Relaxed structures from a DFT study of Al substituting for Ir at the Σ3 (112)[1-10] symmetric tilt grain boundary in CsCl-type IrAl

They can include metastable forms and reference structures, such as a clean host or a free molecule. Learned potentials proposed many of the starting structures, and made any amorphous part.

A periodic cell (81 Al and 79 Ir atoms), relaxed in r2SCAN with the first 24 atoms held:
160
Lattice="8.4672 5.1851 0 -8.4672 5.1851 0 0 0 24.7844" pbc="T T T"
Ir -2.117 1.778 0
Ir 2.117 1.778 0
Al -6.35 4.373 0
Al -2.117 4.373 0
Al 2.117 4.373 0
Al 6.35 4.373 0
Ir -2.117 6.963 0
Ir 2.117 6.963 0
Al 0 0.901 1.334
Al -4.234 6.087 1.334
Al 0 6.087 1.334
Al 4.234 6.087 1.334
Ir -4.233 3.48 1.367
Ir 0 3.48 1.367
Ir 4.233 3.48 1.367
Ir 0 8.665 1.367
Al 0 0.901 23.45
Ir -4.233 3.48 23.418
Ir 0 3.48 23.418
Ir 4.233 3.48 23.418
Al -4.234 6.087 23.45
Al 0 6.087 23.45
Al 4.234 6.087 23.45
Ir 0 8.665 23.418
Al -2.116 2.601 2.493
Al 2.118 2.601 2.494
Ir -6.35 5.201 2.524
Ir -2.117 5.202 2.524
Ir 2.117 5.2 2.526
Ir 6.35 5.2 2.526
Al -2.117 7.786 2.494
Al 2.117 7.786 2.493
Al -4.234 4.329 3.742
Al 0 4.33 3.746
Al 4.234 4.329 3.746
Al 0 9.515 3.746
Ir 0.001 1.734 3.778
Ir -4.234 6.92 3.781
Ir -0.001 6.92 3.778
Ir 4.234 6.916 3.779
Ir -2.116 3.458 4.978
Ir 2.119 3.459 4.984
Al -6.35 6.048 4.966
Al -2.116 6.048 4.966
Al 2.117 6.048 4.967
Al 6.352 6.048 4.967
Ir -2.118 8.644 4.984
Ir 2.117 8.643 4.978
Al 0.001 2.589 6.195
Al 4.234 2.592 6.21
Ir -8.465 5.183 6.198
Ir -4.233 5.179 6.189
Ir -0.001 5.184 6.198
Ir 4.235 5.173 6.207
Al 0 7.774 6.195
Al 4.234 7.771 6.192
Ir -2.116 1.72 7.415
Ir 2.123 1.72 7.422
Al -6.346 4.321 7.432
Al -2.118 4.32 7.431
Al 2.122 4.316 7.431
Al 6.347 4.316 7.431
Ir -2.12 6.905 7.421
Ir 2.119 6.906 7.415
Al 0.013 0.847 8.648
Ir -4.232 3.446 8.607
Ir -0.013 3.453 8.608
Al -4.232 6.026 8.621
Al -0.009 6.031 8.648
Al 4.235 6.03 8.639
Ir 0.016 8.639 8.608
Ir 4.235 3.41 8.697
Al -2.112 2.59 9.895
Al 2.071 2.605 9.882
Ir -6.279 5.211 9.914
Ir -2.183 5.213 9.913
Ir 2.108 5.17 9.863
Ir 6.363 5.171 9.864
Al -2.067 7.79 9.88
Al 2.115 7.775 9.895
Ir -0.005 1.702 11.013
Al -4.233 4.189 11.049
Ir 0.009 6.888 11.012
Ir 4.235 6.879 11.011
Al -0.012 4.285 11.052
Al 4.234 4.371 11.065
Al 0.013 9.47 11.052
Al -4.23 6.902 11.175
Ir -2.112 3.403 12.396
Ir 2.118 3.413 12.361
Al -6.45 5.977 12.435
Al -2.012 5.978 12.436
Al 2.112 5.998 12.398
Al 6.359 5.999 12.398
Ir -2.128 8.598 12.36
Ir 2.102 8.587 12.397
Al -4.234 4.28 13.711
Al 0.008 4.288 13.731
Al 4.234 4.266 13.721
Ir -4.233 6.847 13.659
Al -0.008 9.473 13.731
Ir -0.012 1.72 13.775
Ir 0.016 6.905 13.774
Ir 4.236 6.885 13.761
Al -2.127 2.587 14.894
Al 2.128 2.588 14.864
Ir -6.344 5.178 14.915
Ir -2.121 5.178 14.916
Ir 2.12 5.167 14.917
Ir 6.35 5.167 14.918
Al -2.125 7.773 14.864
Al 2.131 7.772 14.894
Al -0.002 0.858 16.142
Ir 4.235 3.443 16.15
Al -4.232 6.045 16.125
Al 0.005 6.043 16.142
Al 4.235 6.042 16.138
Ir -4.232 3.458 16.169
Ir -0.002 3.456 16.171
Ir 0.005 8.641 16.17
Ir -2.117 1.729 17.373
Ir 2.118 1.729 17.363
Al -6.35 4.324 17.362
Al -2.115 4.324 17.362
Al 2.119 4.323 17.356
Al 6.35 4.323 17.356
Ir -2.116 6.914 17.363
Ir 2.12 6.913 17.372
Ir 0 0.003 18.588
Al -4.233 2.597 18.589
Al 0.001 2.595 18.588
Al 4.234 2.596 18.583
Ir -4.233 5.19 18.586
Ir 0.001 5.188 18.588
Ir 4.234 5.186 18.585
Al 0.001 7.781 18.588
Ir -2.117 3.465 19.809
Ir 2.117 3.464 19.804
Al -6.35 6.053 19.816
Al -2.116 6.054 19.816
Al 2.118 6.053 19.819
Al 6.35 6.053 19.819
Ir -2.118 8.649 19.804
Ir 2.117 8.65 19.808
Ir 0 1.737 21.006
Al -4.234 4.334 21.039
Al 0 4.333 21.039
Al 4.233 4.333 21.039
Ir -4.234 6.923 21.005
Ir 0 6.922 21.006
Ir 4.234 6.923 21.007
Al 0 9.518 21.039
Al -2.116 2.603 22.291
Al 2.117 2.603 22.29
Ir -6.35 5.203 22.26
Ir -2.117 5.204 22.261
Ir 2.117 5.203 22.26
Ir 6.35 5.203 22.26
Al -2.117 7.788 22.29
Al 2.117 7.788 22.291

A periodic cell (81 Al and 79 Ir atoms), relaxed in r2SCAN with the first 24 atoms held:
160
Lattice="8.4672 5.1851 0 -8.4672 5.1851 0 0 0 24.7844" pbc="T T T"
Ir -2.117 1.778 0
Ir 2.117 1.778 0
Al -6.35 4.373 0
Al -2.117 4.373 0
Al 2.117 4.373 0
Al 6.35 4.373 0
Ir -2.117 6.963 0
Ir 2.117 6.963 0
Al 0 0.901 1.334
Al -4.234 6.087 1.334
Al 0 6.087 1.334
Al 4.234 6.087 1.334
Ir -4.233 3.48 1.367
Ir 0 3.48 1.367
Ir 4.233 3.48 1.367
Ir 0 8.665 1.367
Al 0 0.901 23.45
Ir -4.233 3.48 23.418
Ir 0 3.48 23.418
Ir 4.233 3.48 23.418
Al -4.234 6.087 23.45
Al 0 6.087 23.45
Al 4.234 6.087 23.45
Ir 0 8.665 23.418
Al -2.116 2.603 2.492
Al 2.117 2.602 2.493
Ir -6.351 5.201 2.523
Ir -2.117 5.205 2.517
Ir 2.117 5.202 2.523
Ir 6.35 5.203 2.523
Al -2.117 7.787 2.492
Al 2.117 7.786 2.493
Al -4.234 4.333 3.743
Al 0 4.334 3.743
Al 4.232 4.33 3.743
Al 0 9.515 3.743
Ir 0 1.736 3.776
Ir -4.235 6.92 3.777
Ir 0.001 6.92 3.777
Ir 4.234 6.921 3.776
Ir -2.117 3.468 4.968
Ir 2.115 3.459 4.977
Al -6.352 6.047 4.964
Al 2.118 6.047 4.964
Al -2.117 6.051 4.963
Al 6.35 6.055 4.967
Ir -2.117 8.644 4.971
Ir 2.118 8.643 4.977
Al -4.225 2.591 6.192
Al -0.008 2.592 6.193
Al 4.235 2.592 6.202
Ir -4.234 5.184 6.195
Ir 0.001 5.184 6.195
Ir 4.235 5.178 6.19
Al -0.001 7.777 6.201
Ir 0 10.362 6.189
Ir -2.117 1.706 7.433
Ir 2.119 1.722 7.409
Al -6.356 4.312 7.426
Al -2.116 4.319 7.416
Al 2.124 4.312 7.426
Al 6.351 4.317 7.415
Ir -2.116 6.909 7.412
Ir 2.116 6.907 7.41
Al 0.029 0.859 8.613
Ir -4.238 3.453 8.612
Ir 0.006 3.453 8.613
Ir 4.265 3.468 8.639
Al -4.24 6.041 8.643
Al 0.008 6.041 8.643
Al 4.206 6.045 8.614
Ir -0.029 8.654 8.638
Al 2.101 2.568 9.908
Al -2.117 2.665 9.877
Ir -6.353 5.157 9.868
Ir -2.116 5.181 9.865
Ir 2.122 5.159 9.869
Al -2.116 7.743 9.899
Al 2.132 7.754 9.908
Al 6.349 5.246 9.963
Ir -0.079 1.651 10.997
Ir 4.314 6.837 10.997
Ir -4.244 6.873 11.023
Ir 0.012 6.873 11.023
Al 4.182 4.245 11.097
Al -4.236 4.269 11.065
Al 0.002 4.269 11.065
Al 0.049 9.431 11.097
Ir -2.122 3.422 12.4
Ir 2.107 3.402 12.403
Al -6.353 5.997 12.395
Al -2.116 6.006 12.395
Al 2.121 5.997 12.395
Ir -2.121 8.627 12.362
Ir 2.116 8.587 12.405
Al 6.352 6.012 12.505
Al -4.235 4.282 13.728
Al 0.001 4.283 13.728
Al 4.236 4.278 13.742
Al -0.003 9.464 13.742
Ir 0.009 1.7 13.762
Ir -4.223 6.891 13.766
Ir -0.008 6.891 13.766
Ir 4.226 6.884 13.763
Al -2.116 2.584 14.892
Al 2.122 2.579 14.892
Ir -6.348 5.165 14.923
Ir -2.115 5.163 14.919
Ir 2.116 5.165 14.923
Ir 6.352 5.163 14.94
Al -2.116 7.764 14.891
Al 2.114 7.765 14.892
Al 0.007 0.853 16.145
Al -4.232 6.036 16.141
Al 0.001 6.036 16.141
Al 4.23 6.039 16.145
Ir -4.233 3.448 16.173
Ir 0.002 3.448 16.173
Ir 4.237 3.447 16.179
Ir -0.001 8.632 16.18
Ir -2.116 1.722 17.375
Ir 2.119 1.724 17.375
Al -6.35 4.319 17.363
Al -2.116 4.317 17.361
Al 2.118 4.319 17.363
Al 6.351 4.315 17.374
Ir -2.116 6.904 17.374
Ir 2.117 6.909 17.375
Al -4.233 2.592 18.592
Al 0.001 2.592 18.591
Ir -8.466 5.184 18.594
Ir -4.233 5.183 18.592
Ir 0.001 5.183 18.592
Ir 4.233 5.184 18.593
Al -4.233 7.775 18.594
Al 0 7.775 18.594
Ir -2.117 3.46 19.81
Ir 2.117 3.46 19.811
Al -6.35 6.049 19.822
Al -2.116 6.048 19.821
Al 2.117 6.049 19.822
Al 6.351 6.049 19.822
Ir -2.117 8.644 19.812
Ir 2.117 8.645 19.811
Ir 0 1.734 21.009
Al -4.234 4.331 21.041
Al 0 4.33 21.041
Al 4.233 4.331 21.042
Ir -4.234 6.919 21.01
Ir 0 6.919 21.009
Ir 4.233 6.919 21.009
Al 0 9.516 21.042
Al -2.116 2.601 22.292
Al 2.117 2.601 22.293
Ir -6.35 5.201 22.263
Ir -2.117 5.201 22.262
Ir 2.117 5.201 22.263
Ir 6.35 5.201 22.262
Al -2.117 7.786 22.294
Al 2.117 7.786 22.293

A periodic cell (81 Al and 79 Ir atoms), relaxed in r2SCAN with the first 24 atoms held:
160
Lattice="8.4672 5.1851 0 -8.4672 5.1851 0 0 0 24.7844" pbc="T T T"
Ir -2.117 1.778 0
Ir 2.117 1.778 0
Al -6.35 4.373 0
Al -2.117 4.373 0
Al 2.117 4.373 0
Al 6.35 4.373 0
Ir -2.117 6.963 0
Ir 2.117 6.963 0
Al 0 0.901 1.334
Al -4.234 6.087 1.334
Al 0 6.087 1.334
Al 4.234 6.087 1.334
Ir -4.233 3.48 1.367
Ir 0 3.48 1.367
Ir 4.233 3.48 1.367
Ir 0 8.665 1.367
Al 0 0.901 23.45
Ir -4.233 3.48 23.418
Ir 0 3.48 23.418
Ir 4.233 3.48 23.418
Al -4.234 6.087 23.45
Al 0 6.087 23.45
Al 4.234 6.087 23.45
Ir 0 8.665 23.418
Al -2.116 2.602 2.49
Al 2.116 2.602 2.49
Ir -6.351 5.202 2.52
Ir -2.117 5.204 2.514
Ir 2.117 5.202 2.52
Ir 6.35 5.203 2.519
Al -2.117 7.788 2.489
Al 2.117 7.787 2.49
Al -4.234 4.332 3.74
Al 0 4.332 3.74
Al 4.233 4.333 3.741
Al 0 9.518 3.741
Ir 0.001 1.735 3.774
Ir -4.235 6.92 3.771
Ir 0.002 6.921 3.772
Ir 4.232 6.921 3.774
Al -2.117 6.045 4.946
Ir -2.117 3.463 4.963
Ir 2.117 3.462 4.971
Al -6.35 6.051 4.963
Al 2.117 6.051 4.963
Al 6.351 6.051 4.958
Ir -2.117 8.647 4.965
Ir 2.117 8.647 4.971
Ir 0 0.001 6.189
Al -4.235 2.593 6.19
Al 0.002 2.593 6.19
Al 4.231 2.593 6.183
Ir -4.235 5.182 6.186
Ir 0.001 5.182 6.186
Ir 4.234 5.186 6.19
Al 0.003 7.777 6.184
Ir -2.116 1.727 7.398
Ir 2.12 1.726 7.411
Al -6.347 4.321 7.42
Al -2.116 4.31 7.412
Al 2.115 4.321 7.42
Al 6.351 4.33 7.414
Ir -2.117 6.897 7.376
Ir 2.115 6.911 7.411
Al -0.006 0.855 8.641
Ir -4.234 3.444 8.609
Ir 0.002 3.444 8.609
Ir 4.239 3.455 8.591
Al -4.231 6.035 8.637
Al -0.001 6.036 8.637
Al 4.241 6.04 8.641
Ir -0.005 8.639 8.591
Ir -2.116 5.138 9.845
Al -2.117 7.756 9.779
Al -2.116 2.56 9.887
Al 2.135 2.574 9.908
Ir 6.353 5.14 9.908
Ir -6.336 5.172 9.858
Ir 2.104 5.173 9.86
Al 2.101 7.76 9.909
Ir 0.011 1.696 11.021
Al -4.235 4.286 11.05
Al 0 4.286 11.049
Al 4.168 4.305 11.014
Ir -4.136 6.94 10.99
Ir -0.098 6.942 10.992
Ir 4.225 6.88 11.021
Al 0.067 9.492 11.013
Ir -2.122 3.353 12.393
Ir 2.079 3.455 12.392
Al -2.116 5.817 12.393
Al -6.266 6.045 12.393
Al 2.039 6.045 12.394
Al 6.352 5.981 12.394
Al -2.123 8.347 12.392
Ir 2.142 8.641 12.393
Al -4.234 4.287 13.736
Al 0.002 4.287 13.737
Ir 0.013 1.697 13.765
Al 4.169 4.307 13.773
Ir -4.134 6.942 13.795
Ir -0.096 6.944 13.795
Ir 4.226 6.881 13.765
Al 0.067 9.494 13.774
Al -2.115 2.562 14.899
Al 2.136 2.576 14.877
Ir -2.114 5.141 14.941
Ir 6.353 5.143 14.88
Ir -6.335 5.174 14.928
Ir 2.105 5.174 14.926
Al 2.102 7.761 14.877
Al -2.116 7.76 15.007
Al -0.005 0.857 16.145
Al -4.231 6.038 16.148
Al 0.001 6.038 16.148
Al 4.242 6.042 16.145
Ir -4.233 3.446 16.177
Ir 0.003 3.446 16.177
Ir 4.24 3.457 16.195
Ir -0.003 8.641 16.195
Ir -2.115 1.728 17.388
Ir 2.121 1.727 17.374
Al -6.347 4.322 17.366
Al -2.115 4.311 17.374
Al 2.116 4.322 17.365
Al 6.352 4.331 17.372
Ir -2.115 6.898 17.409
Ir 2.116 6.912 17.375
Ir 0.001 0.001 18.596
Al -4.234 2.594 18.595
Al 0.003 2.594 18.595
Al 4.232 2.593 18.602
Ir -4.234 5.183 18.599
Ir 0.002 5.183 18.599
Ir 4.235 5.187 18.596
Al 0.004 7.778 18.602
Ir -2.116 3.464 19.822
Ir 2.117 3.462 19.814
Al -2.116 6.046 19.839
Al -6.35 6.051 19.822
Al 2.118 6.051 19.822
Al 6.351 6.051 19.827
Ir -2.117 8.647 19.819
Ir 2.118 8.647 19.814
Ir 0.001 1.735 21.011
Al -4.234 4.332 21.045
Al 0.001 4.332 21.045
Al 4.233 4.333 21.043
Ir -4.235 6.921 21.014
Ir 0.002 6.921 21.013
Ir 4.233 6.92 21.011
Al 0 9.518 21.043
Al -2.116 2.601 22.295
Al 2.116 2.602 22.294
Ir -6.35 5.202 22.264
Ir -2.117 5.203 22.27
Ir 2.117 5.202 22.264
Ir 6.35 5.203 22.266
Al -2.117 7.788 22.296
Al 2.118 7.787 22.294

A periodic cell (80 Al and 80 Ir atoms), relaxed in r2SCAN with the first 24 atoms held:
160
Lattice="8.4672 5.1851 0 -8.4672 5.1851 0 0 0 24.7844" pbc="T T T"
Ir -2.117 1.778 0
Ir 2.117 1.778 0
Al -6.35 4.373 0
Al -2.117 4.373 0
Al 2.117 4.373 0
Al 6.35 4.373 0
Ir -2.117 6.963 0
Ir 2.117 6.963 0
Al 0 0.901 1.334
Al -4.234 6.087 1.334
Al 0 6.087 1.334
Al 4.234 6.087 1.334
Ir -4.233 3.48 1.367
Ir 0 3.48 1.367
Ir 4.233 3.48 1.367
Ir 0 8.665 1.367
Al 0 0.901 23.45
Ir -4.233 3.48 23.418
Ir 0 3.48 23.418
Ir 4.233 3.48 23.418
Al -4.234 6.087 23.45
Al 0 6.087 23.45
Al 4.234 6.087 23.45
Ir 0 8.665 23.418
Al -2.116 2.602 2.494
Al 2.117 2.602 2.494
Ir -6.351 5.202 2.524
Ir -2.117 5.202 2.524
Ir 2.116 5.202 2.524
Ir 6.35 5.202 2.524
Al -2.117 7.787 2.494
Al 2.117 7.787 2.494
Al -4.234 4.332 3.745
Al 0 4.332 3.745
Al 4.233 4.332 3.745
Al 0 9.517 3.745
Ir 0 1.735 3.778
Ir -4.234 6.92 3.778
Ir 0 6.92 3.778
Ir 4.234 6.92 3.778
Ir -2.117 3.461 4.978
Ir 2.117 3.461 4.978
Al -6.35 6.05 4.966
Al -2.116 6.05 4.966
Al 2.117 6.05 4.966
Al 6.351 6.05 4.966
Ir -2.117 8.646 4.978
Ir 2.117 8.646 4.978
Ir 0.001 0 6.196
Al -4.233 2.592 6.197
Al 0.001 2.592 6.197
Al 4.234 2.592 6.197
Ir -4.233 5.185 6.196
Ir 0.001 5.185 6.196
Ir 4.234 5.185 6.196
Al 0.001 7.777 6.197
Ir -2.115 1.724 7.415
Ir 2.118 1.724 7.415
Al -6.349 4.32 7.427
Al -2.116 4.32 7.427
Al 2.118 4.32 7.427
Al 6.352 4.32 7.427
Ir -2.115 6.909 7.415
Ir 2.119 6.909 7.415
Al 0.002 0.853 8.647
Ir -4.232 3.45 8.615
Ir 0.002 3.45 8.615
Ir 4.235 3.449 8.615
Al -4.232 6.038 8.647
Al 0.002 6.038 8.647
Al 4.236 6.038 8.647
Ir 0.002 8.635 8.615
Al -2.115 2.583 9.899
Al 2.118 2.583 9.899
Ir -6.348 5.168 9.869
Ir -2.115 5.168 9.869
Ir 2.119 5.168 9.869
Ir 6.352 5.168 9.869
Al -2.115 7.768 9.899
Al 2.118 7.768 9.899
Ir 0.001 1.705 11.025
Ir -4.232 6.889 11.025
Ir 0.001 6.89 11.025
Ir 4.235 6.89 11.025
Al -4.233 4.283 11.059
Al 0.001 4.284 11.06
Al 4.234 4.283 11.06
Al 0 9.469 11.06
Ir -2.121 3.408 12.393
Ir 2.113 3.408 12.392
Al -6.348 5.997 12.394
Al -2.115 5.997 12.394
Al 2.119 5.997 12.394
Al 6.352 5.997 12.394
Ir -2.121 8.593 12.392
Ir 2.113 8.593 12.393
Al -4.232 4.283 13.727
Al 0.001 4.283 13.727
Al 4.235 4.283 13.727
Al 0.001 9.468 13.727
Ir 0.002 1.705 13.761
Ir -4.231 6.89 13.761
Ir 0.003 6.89 13.761
Ir 4.236 6.89 13.761
Al -2.115 2.584 14.887
Al 2.119 2.584 14.887
Ir -6.348 5.168 14.917
Ir -2.115 5.168 14.917
Ir 2.119 5.168 14.917
Ir 6.352 5.168 14.917
Al -2.115 7.769 14.887
Al 2.119 7.769 14.887
Al 0.002 0.854 16.139
Al -4.231 6.038 16.139
Al 0.002 6.039 16.139
Al 4.236 6.038 16.139
Ir -4.232 3.45 16.171
Ir 0.002 3.45 16.171
Ir 4.235 3.45 16.171
Ir 0.002 8.635 16.171
Ir -2.115 1.724 17.37
Ir 2.119 1.724 17.371
Al -6.349 4.32 17.359
Al -2.115 4.32 17.359
Al 2.118 4.32 17.359
Al 6.352 4.32 17.359
Ir -2.115 6.909 17.371
Ir 2.119 6.909 17.371
Ir 0.001 0 18.589
Al -4.232 2.593 18.589
Al 0.001 2.592 18.589
Al 4.235 2.593 18.589
Ir -4.232 5.185 18.589
Ir 0.001 5.185 18.589
Ir 4.235 5.185 18.589
Al 0.001 7.778 18.589
Ir -2.116 3.461 19.807
Ir 2.117 3.461 19.807
Al -6.35 6.05 19.819
Al 2.118 6.05 19.819
Al 6.351 6.05 19.819
Al -2.116 6.05 19.819
Ir -2.116 8.646 19.807
Ir 2.117 8.646 19.808
Ir 0.001 1.735 21.007
Al -4.233 4.331 21.039
Al 0 4.331 21.039
Al 4.234 4.331 21.039
Ir -4.233 6.92 21.007
Ir 0.001 6.92 21.007
Ir 4.234 6.92 21.007
Al 0 9.516 21.039
Al -2.116 2.601 22.291
Al 2.117 2.601 22.291
Ir -6.35 5.201 22.261
Ir -2.117 5.202 22.261
Ir 2.117 5.202 22.261
Ir 6.351 5.202 22.261
Al -2.117 7.786 22.291
Al 2.117 7.786 22.291

A slab (80 Al and 80 Ir atoms), relaxed in r2SCAN with the first 24 atoms held:
160
Lattice="8.4672 5.1851 0 -8.4672 5.1851 0 0 0 36.31" pbc="T T F"
Al -0.002 0.932 17.431
Ir -4.236 3.514 17.407
Ir -0.002 3.514 17.407
Ir 4.231 3.514 17.407
Al -4.236 6.117 17.431
Al -0.002 6.117 17.431
Al 4.231 6.117 17.431
Ir -0.003 8.699 17.407
Ir -2.119 1.817 18.762
Ir 2.114 1.817 18.762
Al -6.353 4.407 18.77
Al -2.119 4.407 18.77
Al 2.114 4.407 18.77
Al 6.348 4.407 18.77
Ir -2.119 7.002 18.762
Ir 2.114 7.002 18.762
Al -0.003 0.924 20.101
Ir -4.236 3.503 20.126
Ir -0.003 3.503 20.126
Ir 4.231 3.503 20.126
Al -4.236 6.109 20.101
Al -0.002 6.109 20.101
Al 4.231 6.11 20.101
Ir -0.002 8.688 20.126
Al -6.351 5.966 6.5
Al -2.118 5.967 6.5
Al 2.116 5.966 6.5
Al 6.349 5.967 6.5
Ir -2.12 3.371 6.652
Ir 2.114 3.37 6.652
Ir -2.12 8.556 6.652
Ir 2.114 8.555 6.652
Al -4.238 4.3 7.505
Al -0.004 4.3 7.506
Al 4.23 4.3 7.505
Al -0.004 9.485 7.505
Ir -0.001 1.658 7.675
Ir -4.235 6.844 7.676
Ir -0.001 6.843 7.675
Ir 4.232 6.844 7.676
Al -2.121 2.576 8.923
Al 2.112 2.576 8.923
Al -2.121 7.761 8.923
Al 2.112 7.761 8.923
Ir -6.356 5.172 8.963
Ir -2.122 5.172 8.963
Ir 2.112 5.172 8.963
Ir 6.345 5.172 8.963
Al -0.005 0.877 10.071
Al -4.239 6.062 10.071
Al -0.005 6.062 10.071
Al 4.229 6.062 10.071
Ir -4.239 3.476 10.155
Ir -0.006 3.475 10.155
Ir 4.228 3.476 10.155
Ir -0.006 8.661 10.155
Al -6.355 4.334 11.349
Al -2.121 4.334 11.349
Al 2.112 4.334 11.349
Al 6.346 4.334 11.349
Ir -2.122 1.739 11.372
Ir 2.111 1.739 11.372
Ir -2.122 6.924 11.372
Ir 2.111 6.924 11.372
Ir -0.005 0.032 12.587
Al -4.238 2.62 12.553
Al -0.004 2.62 12.553
Al 4.229 2.62 12.553
Ir -4.239 5.217 12.587
Ir -0.005 5.217 12.587
Ir 4.228 5.217 12.587
Al -0.004 7.806 12.553
Ir -2.121 3.488 13.798
Ir 2.112 3.488 13.798
Al -6.355 6.078 13.803
Al -2.121 6.078 13.802
Al 2.112 6.078 13.802
Al 6.346 6.078 13.802
Ir -2.121 8.673 13.798
Ir 2.112 8.673 13.798
Ir -0.004 1.771 14.999
Al -4.238 4.364 15.018
Al -0.004 4.364 15.018
Al 4.23 4.363 15.018
Ir -4.238 6.956 14.999
Ir -0.004 6.956 14.999
Ir 4.229 6.956 14.999
Al -0.004 9.549 15.018
Ir -6.354 5.231 16.248
Ir -2.12 5.231 16.248
Ir 2.114 5.231 16.248
Ir 6.347 5.231 16.248
Al -2.12 2.633 16.271
Al 2.114 2.634 16.271
Al -2.12 7.819 16.271
Al 2.114 7.819 16.271
Al -2.12 2.627 21.269
Al 2.114 2.627 21.269
Ir -6.353 5.228 21.278
Ir -2.12 5.228 21.278
Ir 2.114 5.228 21.278
Ir 6.347 5.228 21.278
Al -2.12 7.812 21.269
Al 2.114 7.812 21.269
Ir -0.004 1.754 22.534
Al -4.237 4.35 22.512
Al -0.004 4.35 22.512
Al 4.23 4.35 22.512
Ir -4.237 6.939 22.534
Ir -0.004 6.939 22.534
Ir 4.23 6.939 22.534
Al -0.004 9.535 22.512
Ir -2.122 3.487 23.723
Ir 2.112 3.487 23.723
Al -6.354 6.07 23.748
Al -2.12 6.07 23.748
Al 2.113 6.07 23.748
Al 6.347 6.07 23.748
Ir -2.122 8.672 23.723
Ir 2.112 8.672 23.723
Ir -0.005 0.002 24.944
Ir -4.238 5.187 24.944
Ir -0.005 5.187 24.944
Ir 4.229 5.187 24.944
Al -4.237 2.6 24.966
Al -0.004 2.6 24.966
Al 4.23 2.6 24.966
Al -0.004 7.785 24.966
Ir -2.121 1.742 26.157
Ir 2.112 1.742 26.157
Al -6.354 4.329 26.24
Al -2.121 4.33 26.24
Al 2.113 4.329 26.24
Al 6.346 4.33 26.24
Ir -2.121 6.927 26.157
Ir 2.112 6.927 26.157
Al -0.003 0.84 27.388
Ir -4.238 3.437 27.35
Ir -0.004 3.437 27.35
Ir 4.23 3.437 27.351
Al -4.237 6.025 27.388
Al -0.003 6.025 27.388
Al 4.231 6.025 27.388
Ir -0.004 8.622 27.35
Ir -6.351 5.108 28.639
Ir -2.117 5.107 28.639
Ir 2.117 5.108 28.639
Ir 6.35 5.108 28.639
Al -2.12 2.564 28.803
Al 2.114 2.565 28.804
Al -2.12 7.749 28.803
Al 2.114 7.75 28.804
Ir -0.001 1.635 29.659
Ir -4.235 6.82 29.66
Ir -0.001 6.819 29.659
Ir 4.233 6.82 29.659
Al -4.233 4.23 29.812
Al 0 4.23 29.812
Al 4.234 4.231 29.812
Al 0 9.415 29.812
